Relaxed point defects in ScTiSb (Pnma)

Each is one defect in a periodic cell, named by the atoms that it adds and removes. Nearby atoms may have rearranged, and its site needn't be the most stable one. Unless it was free, the lattice is the bulk crystal's, which may come from another functional.

One Sc vacancy (Sb16Sc15Ti16, net moment 0.2 μB), relaxed in r2SCAN+rVV10:
47
Lattice="-7.2212 -7.8734 0 7.249 -0.0258 -8.7873 -14.4424 -15.7467 17.5747" pbc="T T T"
Ti 0.89 -6.906 -8.278
Ti -2.738 -10.853 -4.884
Ti 2.753 -1.004 -3.885
Sb -1.65 -8.812 -3.22
Sb -1.702 -4.93 -3.22
Sc 0.419 -2.951 -2.885
Sc -3.154 -10.832 -1.524
Sc -3.18 -6.901 -1.538
Sb -5.334 -12.814 -1.227
Sb -5.334 -8.848 -1.198
Ti -0.866 -4.896 -0.537
Ti -6.297 -14.77 0.516
Ti -6.34 -10.828 0.508
Sb -1.853 -6.927 1.136
Sb -1.903 -2.972 1.203
Sc -4.031 -8.863 1.482
Sc -4.05 -4.948 1.496
Sc -7.64 -12.809 2.876
Sc -7.676 -8.855 2.859
Sb -5.503 -10.834 3.21
Sb -5.517 -6.907 3.219
Ti -9.968 -18.677 3.895
Ti -9.948 -14.772 3.861
Ti -4.491 -8.843 4.918
Ti -4.485 -4.96 4.896
Sb -8.933 -16.725 5.583
Sb -8.939 -12.801 5.576
Sc -6.767 -14.786 5.889
Sc -6.796 -10.857 5.913
Sc -10.391 -18.715 7.282
Sc -10.406 -14.772 7.279
Sb -12.538 -20.678 7.598
Sb -12.574 -16.701 7.581
Ti -8.095 -12.804 8.269
Ti -8.096 -8.921 8.258
Ti -13.553 -18.704 9.302
Sb -9.113 -14.792 9.963
Sb -9.122 -10.852 9.99
Sc -11.27 -16.755 10.274
Sc -11.287 -12.789 10.269
Sc -14.877 -20.689 11.671
Sc -14.879 -16.732 11.67
Sb -12.721 -18.745 12.004
Sb -12.726 -14.782 11.987
Ti -17.18 -22.63 12.656
Ti -11.724 -12.795 13.691
Ti -15.328 -16.749 17.06

One Ti vacancy (Sb16Sc16Ti15, net moment 3 μB), relaxed in r2SCAN+rVV10:
47
Lattice="-7.2212 -7.8734 0 7.249 -0.0258 -8.7873 -14.4424 -15.7467 17.5747" pbc="T T T"
Ti -2.718 -10.848 -4.915
Ti 2.734 -0.995 -3.847
Sb -1.704 -8.876 -3.208
Sb -1.705 -4.901 -3.226
Sc 0.46 -6.915 -2.94
Sc 0.464 -2.939 -2.87
Sc -3.187 -10.842 -1.5
Sc -3.15 -6.89 -1.545
Sb -5.305 -12.829 -1.216
Sb -5.343 -8.799 -1.109
Ti -0.865 -4.95 -0.537
Ti -6.322 -14.778 0.514
Ti -6.316 -10.899 0.5
Sb -1.894 -6.917 1.172
Sb -1.862 -2.978 1.185
Sc -4.014 -8.912 1.512
Sc -4.046 -4.875 1.51
Sc -7.644 -12.828 2.898
Sc -7.654 -8.88 2.917
Sb -5.505 -6.912 3.119
Sb -5.484 -10.88 3.201
Ti -9.936 -18.714 3.862
Ti -9.954 -14.761 3.865
Ti -4.481 -8.864 4.881
Ti -4.494 -4.948 4.881
Sb -8.933 -16.74 5.582
Sb -8.946 -12.787 5.599
Sc -6.773 -14.781 5.888
Sc -6.761 -10.853 5.91
Sc -10.406 -18.743 7.287
Sc -10.372 -14.779 7.286
Sb -12.541 -16.703 7.575
Sb -12.565 -20.721 7.655
Ti -8.049 -12.803 8.284
Ti -8.099 -8.859 8.259
Ti -13.537 -18.636 9.296
Sb -9.021 -14.804 9.945
Sb -9.089 -10.85 9.964
Sc -11.226 -16.727 10.28
Sc -11.24 -12.828 10.276
Sc -14.852 -20.683 11.67
Sc -14.882 -16.719 11.672
Sb -12.711 -18.711 11.994
Sb -12.711 -14.784 11.991
Ti -17.149 -22.641 12.643
Ti -11.712 -12.819 13.718
Ti -15.315 -16.774 17.045

One Sb vacancy (Sb15Sc16Ti16, net moment 0.4 μB), relaxed in r2SCAN+rVV10:
47
Lattice="-7.2212 -7.8734 0 7.249 -0.0258 -8.7873 -14.4424 -15.7467 17.5747" pbc="T T T"
Ti 0.95 -6.889 -8.278
Ti 2.795 -1.017 -3.871
Sb -1.673 -8.858 -3.168
Sb -1.692 -4.892 -3.165
Sc 0.455 -6.893 -2.885
Sc 0.472 -2.95 -2.923
Sc -3.131 -10.855 -1.506
Sc -3.188 -6.88 -1.496
Sb -5.311 -12.798 -1.214
Sb -5.322 -8.864 -1.19
Ti -0.89 -8.607 -0.399
Ti -0.869 -5.169 -0.42
Ti -6.304 -10.861 0.511
Sb -1.843 -3.024 1.172
Sc -3.954 -8.796 1.484
Sc -4.011 -4.952 1.475
Sc -7.571 -12.836 2.872
Sc -7.621 -8.868 2.903
Sb -5.422 -10.834 3.187
Sb -5.462 -6.893 3.199
Ti -9.839 -14.756 3.746
Ti -9.875 -18.686 3.877
Ti -9.904 -10.822 3.877
Ti -4.425 -8.842 4.896
Ti -4.44 -4.932 4.891
Sb -8.883 -16.708 5.579
Sb -8.899 -12.798 5.573
Sc -6.718 -14.774 5.892
Sc -6.751 -10.816 5.866
Sc -10.357 -18.695 7.289
Sc -10.364 -14.765 7.296
Sb -12.534 -20.634 7.59
Sb -12.55 -16.698 7.583
Ti -8.071 -12.812 8.273
Ti -13.544 -18.646 9.288
Ti -13.462 -14.724 9.353
Sb -9.045 -14.784 9.989
Sb -9.064 -10.776 9.956
Sc -11.184 -16.752 10.271
Sc -11.205 -12.771 10.269
Sc -14.832 -20.65 11.688
Sc -14.815 -16.689 11.665
Sb -12.649 -18.725 11.97
Sb -12.639 -14.776 12.018
Ti -17.104 -22.626 12.682
Ti -11.667 -12.773 13.703
Ti -15.303 -16.729 17.067
